Relaxed crystal structures

Sr2HgWO6 (C2/m), relaxed in r2SCAN:
{"group": "I2/m", "cell": {"a": 5.875, "b": 5.74, "c": 8.401, "beta": 87.66}, "sites": [["Sr", "4i", 0.4849, 0, 0.2466], ["Hg", "2a", 0, 0, 0], ["W", "2c", 0, 0, 0.5], ["O", "4i", 0.8999, 0, 0.286], ["O", "8j", 0.2783, 0.2654, 0.0594]]}

Sr3ZnSb2O9 (P-3m1), relaxed in r2SCAN:
{"group": "P-3m1", "cell": {"a": 5.648, "c": 6.962}, "sites": [["Sr", "1a", 0, 0, 0], ["Sr", "2d", "1/3", "2/3", 0.3503], ["Zn", "1b", 0, 0, 0.5], ["Sb", "2d", "1/3", "2/3", 0.8281], ["O", "3e", 0.5, 0, 0], ["O", "6i", 0.169, 0.831, 0.6754]]}

Sr3CdTa2O9 (P-3m1), relaxed in r2SCAN:
{"group": "P-3m1", "cell": {"a": 5.779, "c": 7.195}, "sites": [["Sr", "1a", 0, 0, 0], ["Sr", "2d", "1/3", "2/3", 0.3305], ["Cd", "1b", 0, 0, 0.5], ["Ta", "2d", "1/3", "2/3", 0.8308], ["O", "3e", 0.5, 0, 0], ["O", "6i", 0.174, 0.826, 0.6869]]}

Sr3HgTa2O9 (P-3m1), relaxed in r2SCAN:
{"group": "P-3m1", "cell": {"a": 5.746, "c": 7.527}, "sites": [["Sr", "1a", 0, 0, 0], ["Sr", "2d", "1/3", "2/3", 0.2954], ["Hg", "1b", 0, 0, 0.5], ["Ta", "2d", "1/3", "2/3", 0.8323], ["O", "3e", 0.5, 0, 0], ["O", "6i", 0.1705, 0.8295, 0.7027]]}

Sr3ZnTa2O9 (P4/mmm), relaxed in r2SCAN:
{"group": "P4/mmm", "cell": {"a": 3.964, "c": 12.698}, "sites": [["Zn", "1a", 0, 0, 0], ["Ta", "2g", 0, 0, 0.3347], ["Sr", "2h", 0.5, 0.5, 0.1291], ["Sr", "1d", 0.5, 0.5, 0.5], ["O", "2f", 0, 0.5, 0], ["O", "2g", 0, 0, 0.1882], ["O", "4i", 0, 0.5, 0.3494], ["O", "1b", 0, 0, 0.5]]}

Sr2CdWO6 (Fm-3m), relaxed in r2SCAN:
{"group": "Fm-3m", "cell": {"a": 8.226}, "sites": [["Sr", "8c", 0.25, 0.25, 0.25], ["Cd", "4a", 0, 0, 0], ["W", "4b", 0.5, 0.5, 0.5], ["O", "24e", 0.2682, 0, 0]]}
